Relaxed structures: KNaGe2H6

In KNaGe2H6, every K atom was replaced by Rb, Ag or Cs. Each began in the structure of KNaGe2H6, and the atoms and the lattice relaxed within its symmetry.

KNaGe2H6 (Pm), relaxed in LDA (SIESTA):
{"group": "Pm", "cell": {"a": 4.412, "b": 5.021, "c": 6.373, "beta": 108.52}, "sites": [["Ge", "1a", 0.3795, 0, 0.8263], ["Ge", "1b", 0.5916, 0.5, 0.1633], ["H", "1a", 0.7535, 0, 0.8419], ["H", "1b", 0.2329, 0.5, 0.1889], ["H", "2c", 0.2953, 0.2299, 0.6339], ["H", "2c", 0.7097, 0.2637, 0.3495], ["K", "1b", 0.8569, 0.5, 0.7397], ["Na", "1a", 0.1757, 0, 0.2731]]}

RbNaGe2H6 (Pm), relaxed in PBEsol (our DFT code):
{"group": "Pm", "cell": {"a": 4.782, "b": 5.315, "c": 6.614, "beta": 108.17}, "sites": [["Ge", "1a", 0.3741, 0, 0.8214], ["Ge", "1b", 0.5707, 0.5, 0.1593], ["H", "1a", 0.7171, 0, 0.8431], ["H", "1b", 0.2481, 0.5, 0.1935], ["H", "2c", 0.301, 0.2163, 0.6389], ["H", "2c", 0.6851, 0.2792, 0.3365], ["Na", "1a", 0.255, 0, 0.288], ["Rb", "1b", 0.8627, 0.5, 0.7439]]}

RbNaGe2H6 (Pm), relaxed in LDA (SIESTA):
{"group": "Pm", "cell": {"a": 4.569, "b": 5.168, "c": 6.505, "beta": 108.92}, "sites": [["Ge", "1a", 0.3754, 0, 0.8247], ["Ge", "1b", 0.5747, 0.5, 0.158], ["H", "1a", 0.7406, 0, 0.8529], ["H", "1b", 0.2371, 0.5, 0.1982], ["H", "2c", 0.3013, 0.2222, 0.6351], ["H", "2c", 0.702, 0.2692, 0.3388], ["Na", "1a", 0.2075, 0, 0.279], ["Rb", "1b", 0.8581, 0.5, 0.7394]]}

NaAgGe2H6 (Pm), relaxed in PBEsol (our DFT code):
{"group": "Pm", "cell": {"a": 4.599, "b": 4.832, "c": 6.208, "beta": 92.47}, "sites": [["Ag", "1b", 0.0383, 0.5, 0.8731], ["Ge", "1a", 0.3247, 0, 0.8126], ["Ge", "1b", 0.7202, 0.5, 0.1848], ["H", "1a", 0.5572, 0, 0.6316], ["H", "1b", 0.3747, 0.5, 0.1602], ["H", "2c", 0.1242, 0.23, 0.6656], ["H", "2c", 0.7513, 0.2541, 0.3532], ["Na", "1a", 0.234, 0, 0.3001]]}

NaAgGe2H6 (Pm), relaxed in LDA (SIESTA):
{"group": "Pm", "cell": {"a": 4.443, "b": 4.777, "c": 5.998, "beta": 92.95}, "sites": [["Ag", "1b", 0.0418, 0.5, 0.8701], ["Ge", "1a", 0.3442, 0, 0.8102], ["Ge", "1b", 0.7154, 0.5, 0.1923], ["H", "1a", 0.5763, 0, 0.616], ["H", "1b", 0.3546, 0.5, 0.1675], ["H", "2c", 0.1255, 0.2321, 0.6578], ["H", "2c", 0.75, 0.2494, 0.3685], ["Na", "1a", 0.2167, 0, 0.2913]]}

CsNaGe2H6 (Pm), relaxed in PBEsol (our DFT code):
{"group": "Pm", "cell": {"a": 5.264, "b": 5.515, "c": 6.584, "beta": 105.41}, "sites": [["Cs", "1b", 0.8809, 0.5, 0.7486], ["Ge", "1a", 0.3751, 0, 0.8191], ["Ge", "1b", 0.5371, 0.5, 0.1505], ["H", "1a", 0.6831, 0, 0.8349], ["H", "1b", 0.2579, 0.5, 0.2112], ["H", "2c", 0.3153, 0.2098, 0.6401], ["H", "2c", 0.6533, 0.2908, 0.3245], ["Na", "1a", 0.3288, 0, 0.3064]]}

CsNaGe2H6 (Pm), relaxed in LDA (SIESTA):
{"group": "Pm", "cell": {"a": 4.992, "b": 5.335, "c": 6.498, "beta": 106.25}, "sites": [["Cs", "1b", 0.8724, 0.5, 0.743], ["Ge", "1a", 0.373, 0, 0.8213], ["Ge", "1b", 0.5362, 0.5, 0.1478], ["H", "1a", 0.7044, 0, 0.8503], ["H", "1b", 0.2455, 0.5, 0.2194], ["H", "2c", 0.3175, 0.2174, 0.636], ["H", "2c", 0.6685, 0.2797, 0.3236], ["Na", "1a", 0.2966, 0, 0.2989]]}

RbNaGe2H6 (Pm), held on the lattice of KNaGe2H6, relaxed in r2SCAN (our DFT code):
{"group": "Pm", "cell": {"a": 4.738, "b": 5.263, "c": 6.549, "beta": 107.06}, "sites": [["Ge", "1a", 0.3689, 0, 0.8146], ["Ge", "1b", 0.5742, 0.5, 0.1657], ["H", "1a", 0.7108, 0, 0.8397], ["H", "1b", 0.2546, 0.5, 0.2049], ["H", "2c", 0.302, 0.2165, 0.6341], ["H", "2c", 0.689, 0.2774, 0.3386], ["Na", "1a", 0.2439, 0, 0.2846], ["Rb", "1b", 0.8654, 0.5, 0.7452]]}

RbNaGe2H6 (Pm), held on the lattice of KNaGe2H6, relaxed in PBEsol (our DFT code):
{"group": "Pm", "cell": {"a": 4.552, "b": 5.159, "c": 6.512, "beta": 108.34}, "sites": [["Ge", "1a", 0.3773, 0, 0.826], ["Ge", "1b", 0.5744, 0.5, 0.1575], ["H", "1a", 0.7405, 0, 0.8559], ["H", "1b", 0.2423, 0.5, 0.2024], ["H", "2c", 0.3062, 0.2202, 0.6386], ["H", "2c", 0.704, 0.2704, 0.3346], ["Na", "1a", 0.1858, 0, 0.2752], ["Rb", "1b", 0.8592, 0.5, 0.7367]]}

RbNaGe2H6 (Pm), held on the lattice of KNaGe2H6, relaxed in LDA (SIESTA):
{"group": "Pm", "cell": {"a": 4.412, "b": 5.021, "c": 6.374, "beta": 108.57}, "sites": [["Ge", "1a", 0.3793, 0, 0.8269], ["Ge", "1b", 0.5756, 0.5, 0.1578], ["H", "1a", 0.7572, 0, 0.8571], ["H", "1b", 0.2294, 0.5, 0.2033], ["H", "2c", 0.3052, 0.226, 0.6326], ["H", "2c", 0.7092, 0.2615, 0.3401], ["Na", "1a", 0.171, 0, 0.2732], ["Rb", "1b", 0.8587, 0.5, 0.7363]]}
